Relaxed surfaces of Dy4Ni3Ga (Pmm2)

Miller indices refer to the conventional cell with roughly a = 3.7 Å, b = 4.3 Å, c = 10.5 Å. A slab's termination, or an adsorbate's site, needn't be the most stable one. Unless it was free, the lattice is the bulk crystal's, which may come from another functional.

A (001) slab (4 Dy, 1 Ga and 3 Ni atoms), relaxed in r2SCAN with the first 4 atoms held:
8
Lattice="3.7259 0 0 0 4.2894 0 0 0 23.2515" pbc="T T F"
Dy 0 0 6.554
Ga 1.863 2.145 7.161
Ni 1.863 0 8.615
Dy 0 2.145 9.461
Dy 1.863 0 11.625
Ni 0 2.145 12.325
Ni 0 0 13.613
Dy 1.863 2.145 14.31

A (001) slab with CO added as an adsorbate (1 C, 8 Dy, 2 Ga, 6 Ni and 1 O atoms), relaxed in r2SCAN with the first 8 atoms held:
18
Lattice="3.7259 4.2894 0 -3.7259 4.2894 0 0 0 23.2515" pbc="T T F"
Dy 0 0 6.554
Dy 0 4.289 6.554
Ga -1.863 2.145 7.161
Ga 1.863 2.145 7.161
Ni -1.863 4.289 8.615
Ni 1.863 4.289 8.615
Dy 0 2.145 9.461
Dy 0 6.434 9.461
Dy -1.893 4.266 11.667
Dy 1.893 4.266 11.667
Ni 0 2.074 12.371
Ni 0 6.363 12.358
Ni 0 4.27 13.527
Ni 0 8.389 13.727
Dy -1.781 2.129 14.476
Dy 1.781 2.129 14.476
C 0 0.431 15.333
O 0 1.526 16.007

A (001) slab with CO added as an adsorbate (1 C, 8 Dy, 2 Ga, 6 Ni and 1 O atoms), relaxed in r2SCAN with the first 8 atoms held:
18
Lattice="3.7259 4.2894 0 -3.7259 4.2894 0 0 0 23.2515" pbc="T T F"
Dy 0 0 6.554
Dy 0 4.289 6.554
Ga -1.863 2.145 7.161
Ga 1.863 2.145 7.161
Ni -1.863 4.289 8.615
Ni 1.863 4.289 8.615
Dy 0 2.145 9.461
Dy 0 6.434 9.461
Dy -1.906 4.289 11.651
Dy 1.907 4.289 11.651
Ni 0 2.095 12.383
Ni 0 6.484 12.385
Ni 0 4.289 13.548
Ni 0 0 13.971
Dy -1.863 2.145 14.352
Dy 1.864 2.145 14.352
C -0.008 0.018 15.695
O -0.014 0.04 16.879
